Relaxed crystal structures

Hf4C2N (C2/m), relaxed in r2SCAN:
{"group": "C2/m", "cell": {"a": 12.049, "b": 3.249, "c": 5.579, "beta": 117.27}, "sites": [["Hf", "4i", 0.1302, 0, 0.8062], ["Hf", "4i", 0.3717, 0, 0.7125], ["C", "4i", 0.2599, 0, 0.2583], ["N", "2a", 0, 0, 0]]}

Hf2TaN3 (I4/mmm), relaxed in r2SCAN:
{"group": "I4/mmm", "cell": {"a": 3.166, "c": 13.485}, "sites": [["Ta", "2a", 0, 0, 0], ["Hf", "4e", 0, 0, 0.339], ["N", "2b", 0, 0, 0.5], ["N", "4e", 0, 0, 0.1694]]}

Hf4TaN5 (I4/mmm), relaxed in r2SCAN:
{"group": "I4/mmm", "cell": {"a": 3.176, "c": 22.55}, "sites": [["Ta", "2a", 0, 0, 0], ["Hf", "4e", 0, 0, 0.2011], ["Hf", "4e", 0, 0, 0.4031], ["N", "2b", 0, 0, 0.5], ["N", "4e", 0, 0, 0.1004], ["N", "4e", 0, 0, 0.3023]]}

Hf2NbN3 (Cmcm), relaxed in r2SCAN:
{"group": "Cmcm", "cell": {"a": 13.503, "b": 4.532, "c": 4.452}, "sites": [["Hf", "8g", 0.1588, 0.2472, 0.25], ["Nb", "4c", 0, 0.7834, 0.25], ["N", "4c", 0, 0.2877, 0.25], ["N", "8g", 0.1709, 0.7483, 0.25]]}

Hf2NbN3 (I4/mmm), no spin, relaxed in r2SCAN:
{"group": "I4/mmm", "cell": {"a": 3.17, "c": 13.552}, "sites": [["Nb", "2a", 0, 0, 0], ["Hf", "4e", 0, 0, 0.341], ["N", "2b", 0, 0, 0.5], ["N", "4e", 0, 0, 0.1714]]}

Hf7Ta2N9 (Fm-3m), relaxed in r2SCAN:
{"group": "Fm-3m", "cell": {"a": 13.483}, "sites": [["Ta", "24e", 0.1639, 0, 0], ["Hf", "32f", 0.1639, 0.1639, 0.1639], ["Hf", "48i", 0.5, 0.1657, 0.1657], ["Hf", "4b", 0.5, 0.5, 0.5], ["N", "4a", 0, 0, 0], ["N", "48h", 0, 0.1669, 0.1669], ["N", "24e", 0.3308, 0, 0], ["N", "32f", 0.3322, 0.3322, 0.3322]]}

Hf20Nb6N27 (Fm-3m), relaxed in r2SCAN:
{"group": "Fm-3m", "cell": {"a": 13.481}, "sites": [["Nb", "24e", 0.1611, 0, 0], ["Hf", "32f", 0.1627, 0.1627, 0.1627], ["Hf", "48i", 0.5, 0.1626, 0.1626], ["N", "4a", 0, 0, 0], ["N", "48h", 0, 0.1691, 0.1691], ["N", "24e", 0.3278, 0, 0], ["N", "32f", 0.3325, 0.3325, 0.3325]]}

Hf7Nb2N9 (I4mm), relaxed in r2SCAN:
{"group": "I4mm", "cell": {"a": 9.545, "c": 13.553}, "sites": [["Nb", "2a", 0, 0, 0.164], ["Nb", "8c", 0.165, 0.165, 0.0171], ["Nb", "2a", 0, 0, 0.5188], ["Hf", "2a", 0, 0, 0.8486], ["Hf", "8d", 0.3257, 0, 0.1742], ["Hf", "8d", 0.3297, 0, 0.849], ["Hf", "8d", 0.3287, 0, 0.5136], ["Hf", "8c", 0.1655, 0.1655, 0.349], ["Hf", "8c", 0.1661, 0.1661, 0.6732], ["N", "2a", 0, 0, 1.0047], ["N", "8d", 0.3384, 0, 0.0116], ["N", "8c", 0.1679, 0.1679, 0.1853], ["N", "8c", 0.1664, 0.1664, 0.8434], ["N", "2a", 0, 0, 0.3433], ["N", "2a", 0, 0, 0.6864], ["N", "8c", 0.3321, 0.3321, 0.0098], ["N", "8d", 0.3344, 0, 0.3449], ["N", "8d", 0.3362, 0, 0.6812]]}

Hf7Nb2N9 (Fm-3m), relaxed in PBEsol:
{"group": "Fm-3m", "cell": {"a": 13.43}, "sites": [["Nb", "24e", 0.1642, 0, 0], ["Hf", "32f", 0.1636, 0.1636, 0.1636], ["Hf", "48i", 0.5, 0.1658, 0.1658], ["Hf", "4b", 0.5, 0.5, 0.5], ["N", "4a", 0, 0, 0], ["N", "48h", 0, 0.1676, 0.1676], ["N", "24e", 0.3328, 0, 0], ["N", "32f", 0.3322, 0.3322, 0.3322]]}

Hf3NbN4 (I4/mmm), relaxed in PBEsol:
{"group": "I4/mmm", "cell": {"a": 8.944, "c": 8.958}, "sites": [["Nb", "8i", 0.251, 0, 0], ["Hf", "4e", 0, 0, 0.2406], ["Hf", "8f", 0.25, 0.25, 0.25], ["Hf", "8j", 0.2467, 0.5, 0], ["Hf", "4d", 0, 0.5, 0.25], ["N", "2a", 0, 0, 0], ["N", "2b", 0, 0, 0.5], ["N", "4c", 0, 0.5, 0], ["N", "8h", 0.2523, 0.2523, 0], ["N", "16n", 0, 0.2495, 0.2533]]}

Hf11Nb5N16 (I4mm), relaxed in PBEsol:
{"group": "I4mm", "cell": {"a": 8.93, "c": 8.942}, "sites": [["Nb", "8d", 0.2508, 0, 0.005], ["Nb", "2a", 0, 0, 0.2415], ["Hf", "2a", 0, 0, 0.7585], ["Hf", "8c", 0.2472, 0.2472, 0.2501], ["Hf", "8d", 0.2521, 0, 0.501], ["Hf", "4b", 0, 0.5, 0.2506], ["N", "2a", 0, 0, 0.9987], ["N", "2a", 0, 0, 0.5022], ["N", "4b", 0, 0.5, 0.001], ["N", "8c", 0.2522, 0.2522, 0.0007], ["N", "8d", 0.2513, 0, 0.2553], ["N", "8d", 0.2489, 0, 0.7499]]}

Hf11Nb5N16 (I4mm), no spin, relaxed in r2SCAN:
{"group": "I4mm", "cell": {"a": 8.973, "c": 9.047}, "sites": [["Nb", "8d", 0.2521, 0, 0.009], ["Nb", "2a", 0, 0, 0.2299], ["Hf", "2a", 0, 0, 0.7586], ["Hf", "8c", 0.2442, 0.2442, 0.2431], ["Hf", "8d", 0.2543, 0, 0.4979], ["Hf", "4b", 0, 0.5, 0.2441], ["N", "2a", 0, 0, 0.9913], ["N", "2a", 0, 0, 0.5021], ["N", "4b", 0, 0.5, -0.0056], ["N", "8c", 0.2539, 0.2539, -0.0053], ["N", "8d", 0.2513, 0, 0.2586], ["N", "8d", 0.248, 0, 0.7467]]}

Hf11Nb5N16 (I4mm), relaxed in r2SCAN:
{"group": "I4mm", "cell": {"a": 8.973, "c": 9.047}, "sites": [["Nb", "8d", 0.2521, 0, 0.009], ["Nb", "2a", 0, 0, 0.2299], ["Hf", "2a", 0, 0, 0.7586], ["Hf", "8c", 0.2442, 0.2442, 0.2431], ["Hf", "8d", 0.2543, 0, 0.4979], ["Hf", "4b", 0, 0.5, 0.2441], ["N", "2a", 0, 0, 0.9913], ["N", "2a", 0, 0, 0.5021], ["N", "4b", 0, 0.5, 0.9944], ["N", "8c", 0.2539, 0.2539, 0.9947], ["N", "8d", 0.2513, 0, 0.2586], ["N", "8d", 0.248, 0, 0.7467]]}

Hf11Nb5N16 (P-6m2), relaxed in r2SCAN:
{"group": "P-6m2", "cell": {"a": 6.237, "c": 10.753}, "sites": [["Nb", "1a", 0, 0, 0], ["Nb", "3j", 0.4992, 0.5008, 0], ["Nb", "1d", "1/3", "2/3", 0.5], ["Hf", "3k", 0.8328, 0.1672, 0.5], ["Hf", "2i", "2/3", "1/3", 0.2495], ["Hf", "6n", 0.167, 0.833, 0.2513], ["N", "2h", "1/3", "2/3", 0.1269], ["N", "6n", 0.8332, 0.1668, 0.1268], ["N", "2g", 0, 0, 0.3705], ["N", "6n", 0.5005, 0.4995, 0.3704]]}

Hf11Nb5N16 (Cm), relaxed in r2SCAN:
{"group": "Im", "cell": {"a": 13.027, "b": 4.456, "c": 13.068, "beta": 89.9}, "sites": [["Nb", "2a", 0.138, 0, 0.917], ["Nb", "2a", 0.8666, 0, 0.09], ["Nb", "2a", 0.0818, 0, 0.1436], ["Nb", "2a", 0.9165, 0, 0.8571], ["Nb", "2a", 0.501, 0, 0.5036], ["Hf", "2a", 0.7331, 0, 0.5495], ["Hf", "2a", 0.0294, 0, 0.3693], ["Hf", "2a", 0.3246, 0, 0.2023], ["Hf", "2a", 0.627, 0, 0.0305], ["Hf", "2a", 0.2203, 0, 0.6769], ["Hf", "2a", 0.8048, 0, 0.3147], ["Hf", "2a", 0.3858, 0, 0.9597], ["Hf", "2a", 0.6719, 0, 0.7853], ["Hf", "2a", 0.9745, 0, 0.6187], ["Hf", "2a", 0.2739, 0, 0.438], ["Hf", "2a", 0.5597, 0, 0.2746], ["N", "2a", 0.2899, 0, 0.8264], ["N", "2a", 0.5922, 0, 0.6422], ["N", "2a", 0.8873, 0, 0.4679], ["N", "2a", 0.1781, 0, 0.2902], ["N", "2a", 0.4759, 0, 0.1162], ["N", "2a", 0.7658, 0, 0.9379], ["N", "2a", 0.0655, 0, 0.7605], ["N", "2a", 0.3557, 0, 0.5834], ["N", "2a", 0.6539, 0, 0.4077], ["N", "2a", 0.9454, 0, 0.2298], ["N", "2a", 0.2397, 0, 0.0564], ["N", "2a", 0.5369, 0, 0.887], ["N", "2a", 0.8248, 0, 0.7017], ["N", "2a", 0.1225, 0, 0.5265], ["N", "2a", 0.4124, 0, 0.349], ["N", "2a", 0.7107, 0, 0.1766]]}
